Relaxed surfaces of W26C27 (P-6m2)

Miller indices refer to the conventional cell with roughly a = 8.7 Å, c = 8.5 Å. A slab's termination, or an adsorbate's site, needn't be the most stable one. Unless it was free, the lattice is the bulk crystal's, which may come from another functional.

A (10-10) slab (54 C and 52 W atoms), relaxed in r2SCAN with the first 35 atoms held:
106
Lattice="8.4666 0 0 0 8.7404 0 0 0 28.2135" pbc="T T F"
W 0 0 12.416
W 2.823 0 12.416
W 5.643 0 12.416
W 2.822 2.919 12.412
W 5.644 2.919 12.412
W 0 2.951 12.431
W 0 5.79 12.431
W 2.822 5.821 12.412
W 5.644 5.821 12.412
C 1.465 4.37 13.171
C 7.002 4.37 13.171
C 1.402 1.463 13.261
C 4.233 1.458 13.258
C 7.065 1.463 13.261
C 4.233 4.37 13.274
C 1.402 7.277 13.261
C 4.233 7.282 13.258
C 7.065 7.277 13.261
W 2.822 1.456 14.946
W 5.644 1.456 14.946
W 2.74 4.37 14.939
W 5.727 4.37 14.939
W 2.822 7.284 14.946
W 5.644 7.284 14.946
W 0 1.488 14.964
W 0 7.252 14.964
C 1.398 0 15.766
C 4.233 0 15.786
C 7.068 0 15.766
C 1.465 2.839 15.823
C 7.002 2.839 15.823
C 4.233 2.928 15.772
C 4.233 5.812 15.772
C 1.465 5.901 15.823
C 7.002 5.901 15.823
W 2.803 2.901 7.43
W 5.664 2.901 7.43
W 0 2.971 7.446
W 0 5.77 7.446
W 2.803 5.839 7.43
W 5.664 5.839 7.43
W 2.855 0 7.491
W 5.611 0 7.491
C 1.462 1.545 8.201
C 4.233 1.463 8.225
C 7.005 1.545 8.201
C 1.428 4.37 8.205
C 4.233 4.37 8.175
C 7.038 4.37 8.205
C 1.462 7.195 8.201
C 7.005 7.195 8.201
C 4.233 7.277 8.225
W 0 1.462 9.846
W 0 7.279 9.846
W 2.825 1.462 9.9
W 5.642 1.462 9.9
W 0 4.37 9.902
W 2.822 4.37 9.885
W 5.645 4.37 9.885
W 2.825 7.279 9.9
W 5.642 7.279 9.9
C 1.392 0 10.716
C 4.233 0 10.743
C 7.075 0 10.716
C 1.398 2.906 10.738
C 4.233 2.918 10.736
C 7.069 2.906 10.738
C 1.398 5.835 10.738
C 4.233 5.822 10.736
C 7.069 5.835 10.738
W 0 2.897 17.419
W 0 5.844 17.419
W 0 0 17.456
W 2.819 0 17.469
W 5.648 0 17.469
W 2.822 2.904 17.463
W 5.644 2.904 17.463
W 2.822 5.836 17.463
W 5.644 5.836 17.463
C 1.405 1.461 18.294
C 4.233 1.454 18.294
C 7.062 1.461 18.294
C 1.392 4.37 18.276
C 4.233 4.37 18.28
C 7.074 4.37 18.276
C 1.405 7.28 18.294
C 4.233 7.287 18.294
C 7.062 7.28 18.294
W 0 1.457 19.999
W 2.819 1.454 20.011
W 5.648 1.454 20.011
W 0 4.37 19.983
W 2.815 4.37 20.015
W 5.652 4.37 20.015
W 0 7.284 19.999
W 2.819 7.287 20.011
W 5.648 7.287 20.011
C 1.41 0 20.623
C 4.233 0 20.635
C 7.057 0 20.623
C 1.411 2.914 20.609
C 4.233 2.917 20.607
C 7.056 2.914 20.609
C 1.411 5.826 20.609
C 4.233 5.823 20.607
C 7.056 5.826 20.609

A (11-20) slab (81 C and 78 W atoms), relaxed in r2SCAN:
159
Lattice="8.4666 0 0 0 15.1388 0 0 0 29.3364" pbc="T T F"
W 0 10.026 7.501
W 2.821 10.01 7.5
W 5.646 10.01 7.5
C 1.405 8.572 7.566
C 4.233 8.564 7.558
C 7.062 8.572 7.566
W 2.821 7.536 8.846
W 5.645 7.536 8.846
C 1.409 10.983 8.845
C 7.058 10.983 8.845
W 0 7.53 8.854
C 4.233 10.98 8.855
W 0 12.566 8.943
W 2.802 12.603 8.911
W 5.665 12.603 8.911
C 1.41 5.99 9.013
C 4.233 5.999 9.023
C 7.057 5.99 9.013
W 0 5.036 10.303
W 2.815 5.032 10.267
W 5.652 5.032 10.267
C 1.406 8.408 10.314
C 4.233 8.413 10.315
C 7.06 8.408 10.314
W 0 10.099 10.315
W 2.822 10.101 10.3
W 5.645 10.101 10.3
C 1.47 13.379 10.281
C 6.996 13.379 10.281
C 4.233 13.45 10.327
W 2.809 15.039 10.404
W 5.657 15.039 10.404
C 1.411 3.46 10.485
C 4.233 3.474 10.473
C 7.056 3.46 10.485
C 4.233 0.8 11.742
W 0 2.503 11.724
W 2.818 2.528 11.724
W 5.649 2.528 11.724
W 0 12.61 11.734
C 1.469 0.844 11.781
C 6.998 0.844 11.781
C 1.392 5.884 11.774
C 4.233 5.89 11.768
C 7.075 5.884 11.774
W 0 7.592 11.784
W 2.822 7.568 11.754
W 5.644 7.568 11.754
C 1.398 10.928 11.775
C 4.233 10.917 11.77
C 7.069 10.928 11.775
W 2.825 12.587 11.773
W 5.642 12.587 11.773
C 1.463 8.443 13.139
C 7.004 8.443 13.139
W 0 0.014 13.177
C 1.399 3.35 13.202
C 4.233 3.35 13.22
C 7.067 3.35 13.202
W 2.821 5.03 13.216
W 5.645 5.03 13.216
C 4.233 8.394 13.224
W 0 10.041 13.21
W 2.824 10.075 13.211
W 5.643 10.075 13.211
C 4.233 13.438 13.22
C 1.392 13.453 13.206
C 7.074 13.453 13.206
W 2.821 15.134 13.211
W 5.646 15.134 13.211
W 0 5.036 13.251
C 1.399 0.824 14.668
C 4.233 0.825 14.668
C 7.068 0.824 14.668
W 0 2.507 14.668
W 2.817 2.507 14.668
W 5.649 2.507 14.668
C 1.465 5.799 14.668
C 7.002 5.799 14.668
C 4.233 5.892 14.668
W 2.741 7.555 14.668
W 5.726 7.555 14.668
C 1.398 10.918 14.668
C 4.233 10.922 14.668
C 7.068 10.918 14.668
W 0 12.611 14.668
W 2.819 12.603 14.668
W 5.648 12.603 14.668
C 1.399 3.35 16.134
C 4.233 3.35 16.116
C 7.067 3.35 16.134
W 0 5.036 16.086
W 2.821 5.03 16.12
W 5.645 5.03 16.12
C 4.233 8.394 16.113
W 0 10.041 16.127
W 2.824 10.075 16.126
W 5.643 10.075 16.126
C 4.233 13.438 16.116
C 1.392 13.453 16.131
C 7.074 13.453 16.131
W 2.821 15.134 16.125
W 5.646 15.134 16.125
W 0 0.014 16.159
C 1.463 8.443 16.198
C 7.004 8.443 16.198
C 1.469 0.844 17.555
C 4.233 0.8 17.595
C 6.998 0.844 17.555
W 0 2.503 17.612
W 2.818 2.528 17.612
W 5.649 2.528 17.612
C 1.392 5.884 17.563
C 4.233 5.89 17.568
C 7.075 5.884 17.563
W 0 7.592 17.552
W 2.822 7.568 17.582
W 5.644 7.568 17.582
C 1.398 10.928 17.561
C 4.233 10.917 17.566
C 7.069 10.928 17.561
W 0 12.61 17.603
W 2.825 12.587 17.564
W 5.642 12.587 17.564
C 1.411 3.46 18.851
C 4.233 3.474 18.863
C 7.056 3.46 18.851
W 2.809 15.039 18.932
W 5.657 15.039 18.932
W 0 5.036 19.034
C 1.406 8.408 19.022
C 4.233 8.413 19.022
C 7.06 8.408 19.022
W 0 10.099 19.021
W 2.822 10.101 19.036
W 5.645 10.101 19.036
C 4.233 13.45 19.009
W 2.815 5.032 19.069
W 5.652 5.032 19.069
C 1.47 13.379 19.055
C 6.996 13.379 19.055
C 1.41 5.99 20.323
C 4.233 5.999 20.313
C 7.057 5.99 20.323
W 0 12.566 20.394
W 2.802 12.603 20.425
W 5.665 12.603 20.425
W 0 7.53 20.482
W 2.821 7.536 20.49
W 5.645 7.536 20.49
C 1.409 10.983 20.491
C 4.233 10.98 20.481
C 7.058 10.983 20.491
C 1.405 8.572 21.77
C 4.233 8.564 21.778
C 7.062 8.572 21.77
W 0 10.026 21.835
W 2.821 10.01 21.837
W 5.646 10.01 21.837

A (10-11) slab (54 C and 52 W atoms), relaxed in r2SCAN with the first 35 atoms held:
106
Lattice="8.7404 0 0 4.3702 11.3569 0 0 0 24.542" pbc="T T F"
C 4.37 1.353 11.06
C 8.74 5.119 11.149
C 1.463 1.341 11.169
C 7.277 1.341 11.169
C 2.901 5.107 11.157
C 5.839 5.107 11.157
C 4.37 8.904 11.165
C 7.298 8.913 11.154
C 10.183 8.913 11.154
W 2.951 2.938 11.485
W 5.79 2.938 11.485
W 8.74 2.949 11.474
W 4.37 6.732 11.472
W 7.277 6.736 11.472
W 10.204 6.736 11.472
W 5.826 10.515 11.479
W 11.654 10.515 11.479
W 8.74 10.581 11.529
C 1.463 3.43 13.038
C 7.277 3.43 13.038
C 4.37 3.537 13.013
C 2.918 7.227 13.039
C 5.822 7.227 13.039
C 8.74 7.227 13.04
C 7.209 10.943 13.038
C 10.272 10.943 13.038
C 4.37 11.03 13.039
W 1.488 1.25 13.373
W 7.252 1.25 13.373
W 2.919 5.055 13.352
W 5.821 5.055 13.352
W 8.74 5.053 13.356
W 4.37 8.841 13.357
W 7.277 8.84 13.352
W 10.204 8.84 13.352
C 8.74 8.92 7.338
C 8.74 0.939 7.434
C 1.846 4.473 7.381
C 6.895 4.473 7.381
C 5.813 8.618 7.442
C 11.668 8.619 7.442
C 2.958 1.008 7.457
C 5.782 1.008 7.457
C 4.37 4.842 7.499
W 1.465 2.448 7.731
W 7.275 2.448 7.731
W 4.37 2.502 7.709
W 4.37 10.068 7.724
W 7.258 10.103 7.724
W 10.223 10.102 7.724
W 2.836 6.23 7.753
W 5.905 6.23 7.753
C 2.921 3.003 9.316
C 5.819 3.003 9.316
C 8.741 3.005 9.298
C 4.37 6.804 9.252
C 7.213 6.805 9.324
C 10.268 6.806 9.324
C 5.818 10.582 9.311
C 8.74 10.575 9.327
C 11.663 10.582 9.311
W 8.74 8.397 9.54
W 8.74 0.837 9.586
W 2.919 0.855 9.586
W 5.821 0.855 9.586
W 4.37 4.647 9.597
W 7.273 4.626 9.553
W 10.207 4.626 9.552
W 5.829 8.419 9.577
W 11.652 8.419 9.577
C 8.74 1.756 14.935
C 4.37 5.528 14.946
C 2.839 1.762 15.015
C 5.901 1.763 15.015
C 7.282 5.549 14.953
C 10.198 5.548 14.953
C 5.829 9.332 14.954
C 8.74 9.342 14.95
C 11.652 9.333 14.954
W 4.37 3.298 15.154
W 1.451 3.379 15.242
W 7.29 3.379 15.242
W 2.916 7.166 15.241
W 5.825 7.166 15.241
W 8.74 7.168 15.241
W 4.37 10.963 15.24
W 7.282 10.98 15.202
W 10.199 10.98 15.202
C 1.464 0.072 16.819
C 4.37 0.086 16.777
C 7.276 0.073 16.82
C 2.928 3.858 16.782
C 5.813 3.858 16.782
C 8.741 3.894 16.847
C 4.371 7.667 16.815
C 7.286 7.67 16.813
C 10.195 7.669 16.814
W 2.899 1.683 17.037
W 5.841 1.683 17.036
W 8.74 1.715 17.024
W 4.37 5.416 17.005
W 7.273 5.482 17.027
W 10.207 5.482 17.027
W 5.83 9.272 17.03
W 8.74 9.281 17.025
W 11.651 9.273 17.03

A (20-21) slab (81 C and 78 W atoms), relaxed in r2SCAN with the first 53 atoms held:
159
Lattice="8.7404 0 0 4.3702 18.5481 0 0 0 24.1613" pbc="T T F"
W 2.919 3.095 10.825
W 5.821 3.095 10.825
W 8.74 3.093 10.829
W 4.37 9.273 10.827
W 7.277 9.278 10.826
W 10.204 9.278 10.826
W 5.859 15.449 10.851
W 11.622 15.449 10.851
C 1.458 1.462 11.022
C 4.37 1.455 11.036
C 7.282 1.462 11.022
C 2.901 7.63 11.022
C 5.839 7.63 11.022
C 8.74 7.639 11.01
C 4.37 13.845 11.013
C 7.209 13.761 11.038
C 10.272 13.761 11.038
W 8.74 17.96 11.947
W 2.951 5.664 11.995
W 5.79 5.664 11.995
W 8.74 5.67 11.981
W 4.37 11.856 11.982
W 7.277 11.854 11.978
W 10.204 11.854 11.978
W 5.826 18.033 11.987
W 11.654 18.033 11.987
C 4.37 4.025 12.072
C 1.463 4.046 12.18
C 7.277 4.046 12.18
C 2.918 10.222 12.17
C 5.822 10.222 12.17
C 8.74 10.222 12.171
C 4.37 16.398 12.154
C 7.209 16.435 12.234
C 10.272 16.435 12.234
W 1.456 2.061 13.139
W 7.284 2.061 13.139
W 2.919 8.249 13.129
W 5.821 8.249 13.129
W 8.74 8.248 13.133
W 4.37 14.429 13.132
W 7.278 14.446 13.096
W 10.203 14.446 13.096
W 4.37 2.139 13.166
C 2.928 0.436 13.317
C 5.812 0.436 13.317
C 8.74 0.43 13.329
C 7.277 6.605 13.324
C 10.203 6.605 13.324
C 4.37 6.699 13.268
C 5.839 12.807 13.336
C 8.74 12.81 13.322
C 11.641 12.807 13.336
W 4.37 13.593 7.439
W 1.45 1.38 7.469
W 4.37 1.392 7.479
W 7.29 1.38 7.469
W 2.801 7.5 7.499
W 5.94 7.5 7.499
W 7.332 13.784 7.523
W 10.149 13.784 7.523
C 8.74 15.342 7.461
C 1.686 5.92 7.607
C 7.054 5.92 7.607
C 2.913 12.237 7.622
C 5.827 12.237 7.622
C 4.37 18.434 7.65
C 7.234 18.425 7.635
C 10.246 18.425 7.635
C 4.37 6.152 7.661
C 8.74 12.285 7.669
W 1.444 4.101 8.52
W 4.37 4.118 8.502
W 7.296 4.101 8.52
W 2.912 10.283 8.524
W 5.828 10.283 8.524
W 4.37 16.49 8.54
W 7.347 16.526 8.49
W 10.133 16.526 8.49
W 8.74 10.327 8.553
C 5.856 14.895 8.64
C 11.625 14.895 8.64
C 2.921 2.488 8.659
C 5.819 2.488 8.659
C 8.74 2.464 8.66
C 4.37 8.719 8.657
C 7.23 8.747 8.706
C 10.251 8.747 8.706
W 2.92 0.51 9.695
W 5.821 0.51 9.695
W 8.74 0.513 9.696
W 4.37 6.716 9.688
W 7.286 6.702 9.659
W 10.195 6.702 9.659
W 5.835 12.877 9.7
W 11.645 12.877 9.7
W 8.74 12.915 9.756
C 8.74 17.358 9.834
C 2.912 5.045 9.878
C 5.828 5.045 9.878
C 8.74 5.053 9.868
C 4.37 11.221 9.885
C 7.291 11.219 9.881
C 10.19 11.219 9.881
C 5.811 17.396 9.888
C 11.669 17.396 9.888
W 1.459 4.662 14.256
W 7.281 4.662 14.256
W 2.914 10.85 14.256
W 5.827 10.85 14.256
W 8.74 10.854 14.253
W 4.37 17.03 14.26
W 7.275 17.04 14.256
W 10.205 17.04 14.256
C 2.874 2.966 14.446
C 5.866 2.966 14.446
C 4.37 9.194 14.447
C 8.74 15.379 14.44
C 8.74 3.045 14.457
C 7.285 9.21 14.456
C 10.196 9.21 14.456
C 5.829 15.381 14.46
C 11.652 15.381 14.46
W 4.37 7.074 15.419
W 2.905 1.029 15.461
W 5.835 1.029 15.461
W 8.74 1.007 15.503
W 7.294 7.188 15.459
W 10.186 7.188 15.459
W 5.83 13.384 15.463
W 8.74 13.389 15.455
W 11.651 13.384 15.463
C 8.74 5.552 15.579
C 7.282 11.741 15.643
C 10.199 11.741 15.643
C 5.825 17.937 15.643
C 8.74 17.946 15.638
C 11.655 17.937 15.643
C 4.37 11.731 15.654
C 2.803 5.609 15.775
C 5.937 5.609 15.775
W 2.918 3.669 16.37
W 5.822 3.669 16.37
W 4.37 9.728 16.446
C 4.37 2.246 16.504
W 8.74 3.607 16.467
W 7.286 9.779 16.457
W 10.194 9.779 16.457
W 5.824 15.971 16.468
W 8.74 15.979 16.46
W 11.657 15.971 16.468
C 1.469 2.235 16.585
C 7.272 2.235 16.585
C 2.919 8.353 16.552
C 5.821 8.353 16.552
C 8.74 8.354 16.558
C 4.37 14.55 16.563
C 7.285 14.562 16.559
C 10.196 14.562 16.559
